Relaxed structures: I4/mmm ZrAl3(101) on Pnma MoO3(100)

2 cells of ZrAl3(101) on 5 of MoO3(100), with [010] along [001]; the film is strained by +4.5% and −2.3% in the plane and −0.1% along its normal. The learned potential PET-MAD placed the film on the substrate, for up to three pairs of terminations. DFT then relaxed up to 6 Å on each side of the interface, with the rest of the substrate held and the rest of the film rigid, and the same atoms of each slab alone.

The interface (36 Al, 30 Mo, 90 O and 12 Zr atoms), relaxed in r2SCAN+rVV10:
168
Lattice="0 3.9015 0 -18.4343 0 0 0 0 44.8" pbc="T T F"
O -17.515 0.112 6.684
O -13.828 0.112 6.684
O -10.141 0.112 6.684
O -6.455 0.112 6.684
O -2.768 0.112 6.684
Mo -17.515 0.282 8.34
Mo -13.828 0.282 8.34
Mo -10.141 0.282 8.34
Mo -6.454 0.282 8.34
Mo -2.768 0.282 8.34
O -17.516 2.015 8.557
O -13.829 2.015 8.557
O -10.143 2.015 8.557
O -6.456 2.015 8.557
O -2.769 2.015 8.557
O -15.673 3.886 8.881
O -11.986 3.886 8.881
O -8.299 3.886 8.881
O -4.612 3.886 8.881
O -0.925 3.886 8.881
O -17.517 0.001 10.718
O -13.83 0.001 10.718
O -10.143 0.001 10.718
O -6.456 0.001 10.718
O -2.769 0.001 10.718
O -15.674 1.88 11.018
O -11.987 1.88 11.018
O -8.3 1.88 11.018
O -4.614 1.88 11.018
O -0.927 1.88 11.018
Mo -15.67 3.609 11.246
Mo -11.983 3.609 11.246
Mo -8.297 3.609 11.246
Mo -4.61 3.609 11.246
Mo -0.923 3.609 11.246
O -15.669 3.767 12.911
O -11.982 3.767 12.911
O -8.296 3.767 12.911
O -4.609 3.767 12.911
O -0.922 3.767 12.911
O -17.513 1.817 13.505
O -13.826 1.817 13.505
O -10.139 1.817 13.505
O -6.452 1.817 13.505
O -2.765 1.817 13.505
Mo -17.513 1.651 15.171
Mo -13.826 1.651 15.171
Mo -10.139 1.651 15.171
Mo -6.452 1.651 15.171
Mo -2.765 1.651 15.171
O -17.513 3.819 15.394
O -13.826 3.819 15.394
O -10.139 3.819 15.394
O -6.452 3.819 15.394
O -2.765 3.819 15.394
O -15.669 1.95 15.702
O -11.982 1.95 15.702
O -8.296 1.95 15.702
O -4.609 1.95 15.702
O -0.922 1.95 15.702
O -17.513 1.951 17.522
O -13.826 1.951 17.522
O -10.139 1.951 17.522
O -6.452 1.951 17.522
O -2.765 1.951 17.522
O -15.669 0.082 17.83
O -11.982 0.082 17.83
O -8.296 0.082 17.83
O -4.609 0.082 17.83
O -0.922 0.082 17.83
Mo -15.669 2.25 18.053
Mo -11.982 2.25 18.053
Mo -8.296 2.25 18.053
Mo -4.609 2.25 18.053
Mo -0.922 2.25 18.053
O -15.669 2.085 19.719
O -11.982 2.085 19.719
O -8.296 2.085 19.719
O -4.609 2.085 19.719
O -0.922 2.085 19.719
O -17.513 0.134 20.313
O -13.826 0.134 20.313
O -10.139 0.134 20.313
O -6.452 0.134 20.313
O -2.765 0.134 20.313
Mo -17.492 0.144 21.968
Mo -13.819 0.175 21.974
Mo -6.482 0.389 21.959
Mo -10.165 3.892 21.979
Mo -2.734 3.883 21.968
O -6.488 2.147 22.142
O -13.857 2.101 22.241
O -10.178 2.114 22.199
O -2.726 2.073 22.186
O -17.449 2.07 22.251
O -4.602 0.181 22.537
O -8.342 0.195 22.601
O -0.857 0.059 22.699
O -11.998 0.172 22.719
O -15.669 0.155 22.835
O -6.459 0.139 24.106
O -2.833 0.047 24.3
O -10.076 0.206 24.364
O -13.734 0.212 24.729
Mo -4.661 0.287 24.65
O -4.719 2.124 24.726
Mo -15.606 0.223 24.801
Mo -8.265 0.223 24.838
O -0.981 1.898 24.818
Mo -1.026 3.739 24.779
Mo -11.91 0.229 24.873
O -17.557 0.071 24.966
O -11.893 2.17 25.006
O -8.217 2.169 24.961
O -15.574 2.169 25.172
O -7.032 0.26 26.438
O -4.221 0.253 26.564
O -1.35 3.535 26.804
O -11.722 0.243 26.897
O -15.413 0.253 26.927
Al -15.104 2.203 26.989
Zr -17.642 0.291 27.142
Zr -7.971 2.207 27.17
Al -5.707 0.28 27.567
Al -10.081 0.265 27.699
Zr -12.302 2.215 28.088
Al -1.008 2.284 28.121
Zr -3.038 0.273 28.281
Al -14.47 0.277 28.899
Al -5.417 2.233 29.172
Al -16.858 2.265 29.257
Al -7.758 0.279 29.423
Al -9.819 2.225 29.667
Al -0.486 0.282 29.88
Al -11.844 0.274 30.202
Al -2.715 2.253 30.325
Al -14.063 2.238 30.773
Al -4.898 0.286 30.91
Zr -16.355 0.302 31.256
Zr -7.225 2.24 31.367
Al -9.315 0.286 31.75
Al -0.021 2.253 31.787
Zr -2.135 0.301 32.234
Zr -11.339 2.236 32.221
Al -13.617 0.291 32.757
Al -4.399 2.242 32.757
Al -6.572 0.297 33.218
Al -15.789 2.248 33.218
Al -17.998 0.294 33.742
Al -8.781 2.245 33.742
Al -10.93 0.292 34.246
Al -1.713 2.243 34.246
Al -3.929 0.291 34.69
Al -13.146 2.242 34.69
Zr -15.422 0.294 35.15
Zr -6.205 2.245 35.15
Al -8.268 0.295 35.681
Al -17.485 2.246 35.681
Zr -1.166 0.292 36.2
Zr -10.383 2.243 36.2
Al -12.735 0.292 36.562
Al -3.518 2.243 36.562
Al -5.632 0.293 37.147
Al -14.849 2.244 37.147
Al -16.883 0.294 37.671
Al -7.666 2.245 37.671
Al -9.456 0.296 38.134
Al -0.239 2.247 38.134

The strained slab of I4/mmm ZrAl3(101) alone (36 Al and 12 Zr atoms), relaxed in r2SCAN+rVV10:
48
Lattice="0 3.9015 0 -18.4343 0 0 0 0 24" pbc="T T F"
Al -5.918 0.132 6.497
Al -15.135 2.083 6.497
Zr -17.283 0.132 6.775
Zr -8.066 2.083 6.775
Al -10.197 0.132 7.13
Al -0.98 2.083 7.13
Zr -3.101 0.132 7.625
Zr -12.318 2.083 7.625
Al -14.577 0.132 8.247
Al -5.36 2.083 8.247
Al -7.632 0.133 8.708
Al -16.849 2.083 8.708
Al -0.563 0.132 9.091
Al -9.78 2.083 9.091
Al -11.936 0.132 9.597
Al -2.719 2.082 9.597
Al -4.893 0.131 10.129
Al -14.11 2.082 10.129
Zr -16.427 0.133 10.662
Zr -7.209 2.084 10.662
Al -9.287 0.132 11.11
Al -0.07 2.083 11.11
Zr -2.136 0.131 11.546
Zr -11.353 2.082 11.546
Al -13.633 0.129 12.085
Al -4.415 2.08 12.085
Al -6.588 0.136 12.546
Al -15.805 2.086 12.546
Al -18.014 0.132 13.07
Al -8.797 2.083 13.07
Al -10.946 0.13 13.574
Al -1.729 2.081 13.574
Al -3.945 0.129 14.018
Al -13.162 2.08 14.018
Zr -15.438 0.133 14.479
Zr -6.221 2.083 14.479
Al -8.284 0.133 15.009
Al -17.501 2.084 15.009
Zr -1.182 0.131 15.528
Zr -10.399 2.081 15.528
Al -12.751 0.13 15.89
Al -3.534 2.081 15.89
Al -5.648 0.132 16.475
Al -14.865 2.082 16.475
Al -16.899 0.133 16.999
Al -7.682 2.083 16.999
Al -9.472 0.135 17.462
Al -0.255 2.085 17.462

The interface (36 Al, 30 Mo, 90 O and 12 Zr atoms), relaxed in r2SCAN+rVV10:
168
Lattice="0 3.9015 0 -18.4343 0 0 0 0 44.8" pbc="T T F"
O -17.515 0.112 6.577
O -13.828 0.112 6.577
O -10.141 0.112 6.577
O -6.455 0.112 6.577
O -2.768 0.112 6.577
Mo -17.515 0.282 8.233
Mo -13.828 0.282 8.233
Mo -10.141 0.282 8.233
Mo -6.454 0.282 8.233
Mo -2.768 0.282 8.233
O -17.516 2.015 8.449
O -13.829 2.015 8.449
O -10.143 2.015 8.449
O -6.456 2.015 8.449
O -2.769 2.015 8.449
O -15.673 3.886 8.774
O -11.986 3.886 8.774
O -8.299 3.886 8.774
O -4.612 3.886 8.774
O -0.925 3.886 8.774
O -17.517 0.001 10.611
O -13.83 0.001 10.611
O -10.143 0.001 10.611
O -6.456 0.001 10.611
O -2.769 0.001 10.611
O -15.674 1.88 10.911
O -11.987 1.88 10.911
O -8.3 1.88 10.911
O -4.614 1.88 10.911
O -0.927 1.88 10.911
Mo -15.67 3.609 11.138
Mo -11.983 3.609 11.138
Mo -8.297 3.609 11.138
Mo -4.61 3.609 11.138
Mo -0.923 3.609 11.138
O -15.669 3.767 12.803
O -11.982 3.767 12.803
O -8.296 3.767 12.803
O -4.609 3.767 12.803
O -0.922 3.767 12.803
O -17.513 1.817 13.398
O -13.826 1.817 13.398
O -10.139 1.817 13.398
O -6.452 1.817 13.398
O -2.765 1.817 13.398
Mo -17.513 1.651 15.064
Mo -13.826 1.651 15.064
Mo -10.139 1.651 15.064
Mo -6.452 1.651 15.064
Mo -2.765 1.651 15.064
O -17.513 3.819 15.286
O -13.826 3.819 15.286
O -10.139 3.819 15.286
O -6.452 3.819 15.286
O -2.765 3.819 15.286
O -15.669 1.95 15.595
O -11.982 1.95 15.595
O -8.296 1.95 15.595
O -4.609 1.95 15.595
O -0.922 1.95 15.595
O -17.513 1.951 17.415
O -13.826 1.951 17.415
O -10.139 1.951 17.415
O -6.452 1.951 17.415
O -2.765 1.951 17.415
O -15.669 0.082 17.723
O -11.982 0.082 17.723
O -8.296 0.082 17.723
O -4.609 0.082 17.723
O -0.922 0.082 17.723
Mo -15.669 2.25 17.945
Mo -11.982 2.25 17.945
Mo -8.296 2.25 17.945
Mo -4.609 2.25 17.945
Mo -0.922 2.25 17.945
O -15.669 2.085 19.611
O -11.982 2.085 19.611
O -8.296 2.085 19.611
O -4.609 2.085 19.611
O -0.922 2.085 19.611
O -17.513 0.134 20.206
O -13.826 0.134 20.206
O -10.139 0.134 20.206
O -6.452 0.134 20.206
O -2.765 0.134 20.206
Mo -17.508 0.036 21.867
Mo -6.466 0.029 21.86
Mo -13.785 0.188 21.871
Mo -10.215 0.228 21.86
Mo -2.766 0.271 21.854
O -13.762 2.043 22.145
O -17.513 2.072 22.116
O -10.257 2.088 22.115
O -6.46 2.076 22.097
O -2.764 2.071 22.11
O -4.562 0.043 22.535
O -15.611 0.063 22.518
O -8.37 0.205 22.451
O -0.961 0.146 22.575
O -12.007 0.103 22.789
O -17.517 0.104 24.28
O -6.458 0.104 24.272
Mo -8.284 0.577 24.461
O -8.35 2.323 24.461
Mo -0.955 0.44 24.63
O -4.6 1.883 24.572
Mo -4.611 3.614 24.585
Mo -15.693 3.742 24.577
O -2.781 0.092 24.707
O -10.103 0.235 24.747
O -0.919 2.178 24.687
O -13.881 0.072 24.751
Mo -11.956 3.859 24.879
O -11.994 2.075 24.993
O -15.695 1.888 25.192
O -7.756 0.751 26.413
O -4.942 3.598 26.597
O -16.26 3.805 26.565
O -0.778 0.318 26.673
O -11.907 0.095 27.034
Al -15.908 1.72 26.971
Al -6.573 3.638 27.262
Al -17.793 3.572 27.598
Al -8.588 1.557 27.779
Al -1.447 1.388 28.078
Al -10.657 3.436 28.247
Zr -12.942 1.378 28.394
Zr -3.86 3.458 28.454
Al -15.047 3.462 29.084
Al -5.923 1.528 29.216
Zr -17.16 1.575 29.619
Zr -8.009 3.452 29.683
Al -10.285 1.468 30.137
Al -1.04 3.455 30.051
Al -3.269 1.491 30.5
Al -12.471 3.423 30.507
Al -14.595 1.509 31.014
Al -5.376 3.46 31.052
Al -16.803 3.477 31.537
Al -7.554 1.508 31.563
Al -0.583 1.508 31.992
Al -9.835 3.451 32.051
Zr -2.855 3.45 32.527
Zr -12.079 1.5 32.551
Al -4.923 1.504 33.002
Al -14.141 3.455 33.002
Zr -16.233 1.504 33.447
Zr -7.016 3.455 33.447
Al -9.332 1.502 33.939
Al -0.115 3.453 33.939
Al -2.308 1.508 34.521
Al -11.525 3.459 34.521
Al -13.634 1.506 34.995
Al -4.417 3.457 34.995
Al -6.498 1.505 35.367
Al -15.715 3.456 35.367
Al -18.039 1.504 35.758
Al -8.822 3.455 35.758
Zr -11.083 1.505 36.516
Zr -1.866 3.455 36.516
Al -4.035 1.507 37.029
Al -13.252 3.458 37.029
Zr -15.343 1.505 37.294
Zr -6.126 3.456 37.294
Al -8.175 1.507 37.618
Al -17.392 3.458 37.618
Al -0.52 1.504 38.267
Al -9.737 3.455 38.267

The strained slab of I4/mmm ZrAl3(101) alone (36 Al and 12 Zr atoms), relaxed in r2SCAN+rVV10:
48
Lattice="0 3.9015 0 -18.4343 0 0 0 0 25.6" pbc="T T F"
Al -15.716 1.486 7.213
Al -6.499 3.437 7.213
Al -8.524 1.484 7.731
Al -17.741 3.435 7.731
Al -1.436 1.483 8.277
Al -10.653 3.434 8.277
Zr -13.001 1.485 8.649
Zr -3.783 3.435 8.649
Al -5.881 1.485 9.097
Al -15.098 3.436 9.097
Zr -17.172 1.484 9.752
Zr -7.955 3.435 9.752
Al -10.198 1.484 10.148
Al -0.981 3.434 10.148
Al -3.214 1.485 10.61
Al -12.431 3.436 10.61
Al -14.571 1.485 11.096
Al -5.354 3.435 11.096
Al -7.507 1.484 11.633
Al -16.724 3.435 11.633
Al -0.552 1.484 12.109
Al -9.77 3.434 12.11
Zr -12.04 1.485 12.632
Zr -2.822 3.436 12.632
Al -4.878 1.484 13.095
Al -14.096 3.435 13.095
Zr -16.188 1.484 13.54
Zr -6.971 3.434 13.54
Al -9.287 1.482 14.032
Al -0.07 3.432 14.032
Al -2.263 1.488 14.614
Al -11.48 3.439 14.614
Al -13.589 1.486 15.088
Al -4.372 3.437 15.088
Al -6.453 1.485 15.46
Al -15.67 3.436 15.46
Al -17.994 1.484 15.851
Al -8.777 3.435 15.851
Zr -11.038 1.484 16.608
Zr -1.821 3.435 16.608
Al -3.99 1.487 17.122
Al -13.207 3.438 17.122
Zr -15.298 1.484 17.387
Zr -6.081 3.435 17.387
Al -8.13 1.487 17.711
Al -17.347 3.437 17.711
Al -0.475 1.484 18.36
Al -9.692 3.434 18.36

The interface (36 Al, 30 Mo, 90 O and 12 Zr atoms), relaxed in r2SCAN+rVV10:
168
Lattice="0 3.9015 0 -18.4343 0 0 0 0 44.8" pbc="T T F"
O -17.515 0.112 6.599
O -13.828 0.112 6.599
O -10.141 0.112 6.599
O -6.455 0.112 6.599
O -2.768 0.112 6.599
Mo -17.515 0.282 8.255
Mo -13.828 0.282 8.255
Mo -10.141 0.282 8.255
Mo -6.454 0.282 8.255
Mo -2.768 0.282 8.255
O -17.516 2.015 8.472
O -13.829 2.015 8.472
O -10.143 2.015 8.472
O -6.456 2.015 8.472
O -2.769 2.015 8.472
O -15.673 3.886 8.796
O -11.986 3.886 8.796
O -8.299 3.886 8.796
O -4.612 3.886 8.796
O -0.925 3.886 8.796
O -17.517 0.001 10.633
O -13.83 0.001 10.633
O -10.143 0.001 10.633
O -6.456 0.001 10.633
O -2.769 0.001 10.633
O -15.674 1.88 10.933
O -11.987 1.88 10.933
O -8.3 1.88 10.933
O -4.614 1.88 10.933
O -0.927 1.88 10.933
Mo -15.67 3.609 11.161
Mo -11.983 3.609 11.161
Mo -8.297 3.609 11.161
Mo -4.61 3.609 11.161
Mo -0.923 3.609 11.161
O -15.669 3.767 12.826
O -11.982 3.767 12.826
O -8.296 3.767 12.826
O -4.609 3.767 12.826
O -0.922 3.767 12.826
O -17.513 1.817 13.421
O -13.826 1.817 13.421
O -10.139 1.817 13.421
O -6.452 1.817 13.421
O -2.765 1.817 13.421
Mo -17.513 1.651 15.087
Mo -13.826 1.651 15.087
Mo -10.139 1.651 15.087
Mo -6.452 1.651 15.087
Mo -2.765 1.651 15.087
O -17.513 3.819 15.309
O -13.826 3.819 15.309
O -10.139 3.819 15.309
O -6.452 3.819 15.309
O -2.765 3.819 15.309
O -15.669 1.95 15.617
O -11.982 1.95 15.617
O -8.296 1.95 15.617
O -4.609 1.95 15.617
O -0.922 1.95 15.617
O -17.513 1.951 17.438
O -13.826 1.951 17.438
O -10.139 1.951 17.438
O -6.452 1.951 17.438
O -2.765 1.951 17.438
O -15.669 0.082 17.746
O -11.982 0.082 17.746
O -8.296 0.082 17.746
O -4.609 0.082 17.746
O -0.922 0.082 17.746
Mo -15.669 2.25 17.968
Mo -11.982 2.25 17.968
Mo -8.296 2.25 17.968
Mo -4.609 2.25 17.968
Mo -0.922 2.25 17.968
O -15.669 2.085 19.634
O -11.982 2.085 19.634
O -8.296 2.085 19.634
O -4.609 2.085 19.634
O -0.922 2.085 19.634
O -17.513 0.134 20.229
O -13.826 0.134 20.229
O -10.139 0.134 20.229
O -6.452 0.134 20.229
O -2.765 0.134 20.229
Mo -2.773 0.029 21.878
Mo -10.125 0.065 21.889
Mo -6.491 0.226 21.891
Mo -17.484 0.284 21.89
Mo -13.791 3.848 21.882
O -17.446 2.078 22.104
O -13.757 2.055 22.104
O -10.155 2.11 22.153
O -6.477 2.095 22.176
O -2.803 2.097 22.169
O -0.921 0.128 22.488
O -15.588 0.086 22.552
O -11.974 0.133 22.635
O -8.329 0.166 22.641
O -4.626 0.163 22.603
O -17.417 0.099 24.207
O -6.501 0.222 24.532
O -2.724 0.11 24.628
O -10.237 0.213 24.617
Mo -12.146 0.263 24.577
Mo -4.604 0.26 24.62
O -15.486 2.027 24.63
O -0.887 1.987 24.555
Mo -0.855 3.731 24.586
Mo -15.541 3.856 24.572
O -12.177 2.129 24.687
Mo -8.351 0.237 24.794
O -4.578 2.173 25.259
O -8.413 2.202 25.456
O -13.823 0.121 25.552
O -0.512 0.032 26.406
O -7.82 0.28 26.822
O -15.992 3.821 26.774
O -4.762 0.226 26.897
Al -4.257 2.265 27.008
Al -14.142 0.446 27.238
Zr -8.536 2.246 27.6
O -12.372 0.416 27.703
Al -6.357 0.317 27.864
Zr -17.92 0.364 28.009
Al -15.682 2.445 28.014
Al -10.771 0.359 28.514
Al -1.652 2.33 28.603
Zr -3.69 0.392 29.119
Zr -13.023 2.35 29.073
Al -5.969 2.29 29.621
Al -15.155 0.403 29.873
Al -8.221 0.353 29.961
Al -17.474 2.335 30.076
Al -10.375 2.324 30.43
Al -1.159 0.381 30.511
Al -12.431 0.386 31.05
Al -3.265 2.334 31.059
Al -5.522 0.373 31.55
Al -14.738 2.341 31.626
Zr -17.067 0.387 32.045
Zr -7.83 2.322 31.995
Al -9.908 0.376 32.486
Al -0.7 2.334 32.525
Zr -2.763 0.378 32.993
Zr -11.981 2.328 32.993
Al -14.264 0.378 33.499
Al -5.047 2.329 33.499
Al -7.25 0.385 33.968
Al -16.467 2.335 33.968
Al -0.207 0.383 34.505
Al -9.424 2.333 34.505
Al -11.563 0.38 34.995
Al -2.346 2.331 34.995
Al -4.579 0.379 35.421
Al -13.796 2.33 35.421
Zr -16.049 0.382 35.869
Zr -6.832 2.333 35.869
Al -8.931 0.384 36.494
Al -18.148 2.335 36.494
Zr -1.817 0.38 36.949
Zr -11.034 2.331 36.949
Al -13.353 0.379 37.309
Al -4.135 2.33 37.309
Al -6.205 0.382 37.847
Al -15.422 2.333 37.847
Al -17.558 0.387 38.374
Al -8.34 2.338 38.374

The strained slab of I4/mmm ZrAl3(101) alone (36 Al and 12 Zr atoms), relaxed in r2SCAN+rVV10:
48
Lattice="0 3.9015 0 -18.4343 0 0 0 0 25.6" pbc="T T F"
Al -14.175 0.188 7.284
Al -4.957 2.139 7.284
Al -6.567 0.188 7.774
Al -15.784 2.139 7.774
Zr -17.841 0.188 8.163
Zr -8.623 2.139 8.163
Al -10.722 0.188 8.524
Al -1.505 2.139 8.524
Zr -3.675 0.188 9.013
Zr -12.892 2.138 9.013
Al -15.163 0.188 9.723
Al -5.946 2.139 9.723
Al -8.233 0.189 10.096
Al -17.451 2.139 10.096
Al -1.095 0.188 10.499
Al -10.313 2.139 10.499
Al -12.431 0.187 10.999
Al -3.214 2.138 10.999
Al -5.408 0.188 11.551
Al -14.625 2.138 11.551
Zr -16.96 0.19 12.035
Zr -7.743 2.14 12.035
Al -9.828 0.188 12.503
Al -0.611 2.139 12.503
Zr -2.668 0.186 12.976
Zr -11.886 2.136 12.976
Al -14.169 0.187 13.481
Al -4.952 2.137 13.481
Al -7.155 0.193 13.95
Al -16.372 2.144 13.95
Al -0.112 0.191 14.487
Al -9.329 2.142 14.487
Al -11.468 0.188 14.977
Al -2.251 2.139 14.977
Al -4.484 0.187 15.404
Al -13.701 2.138 15.404
Zr -15.954 0.19 15.851
Zr -6.737 2.141 15.851
Al -8.835 0.193 16.476
Al -18.053 2.143 16.476
Zr -1.721 0.189 16.931
Zr -10.938 2.139 16.931
Al -13.258 0.187 17.291
Al -4.04 2.138 17.291
Al -6.11 0.19 17.829
Al -15.327 2.141 17.829
Al -17.462 0.195 18.356
Al -8.245 2.146 18.356
